Relaxed structures from a DFT study of the aqueous cleavage of the Si-Si bond of Si(OH)3-SiH3 (a cluster model of silicon) by water; no further explicit waters

They can include metastable forms and fragments. Learned potentials proposed many of the starting structures.

The reactants' complex (8 H, 4 O and 2 Si atoms, singlet), relaxed in B3LYP-D4 in a continuum of water:
14
pbc="F F F"
O 1.254 -0.398 -0.944
Si 0.034 -1.025 -0.051
O -0.22 -2.474 -0.804
O 0.449 -1.238 1.534
Si -1.864 0.346 -0.005
O 1.949 2.153 -0.375
H 1.532 0.533 -0.74
H -0.867 -3.083 -0.419
H 1.232 -1.769 1.751
H -1.54 1.659 0.614
H -2.349 0.587 -1.39
H -2.962 -0.285 0.776
H 2.168 2.26 0.564
H 1.184 2.734 -0.513

The products' complex (8 H, 4 O and 2 Si atoms, singlet), relaxed in B3LYP-D4 in a continuum of water:
14
pbc="F F F"
O 0.558 -0.214 1.983
Si -0.397 -1.058 0.959
O 0.248 -1.253 -0.53
O -0.59 -2.459 1.78
Si 0.71 1.89 -1.727
O -1.809 -0.312 0.608
H 0.827 0.682 1.728
H 1.142 -1.618 -0.606
H -1.125 -3.161 1.381
H 1.8 1.002 -2.195
H 0.938 3.258 -2.258
H 0.708 1.948 -0.245
H -0.598 1.393 -2.214
H -2.412 -0.098 1.336
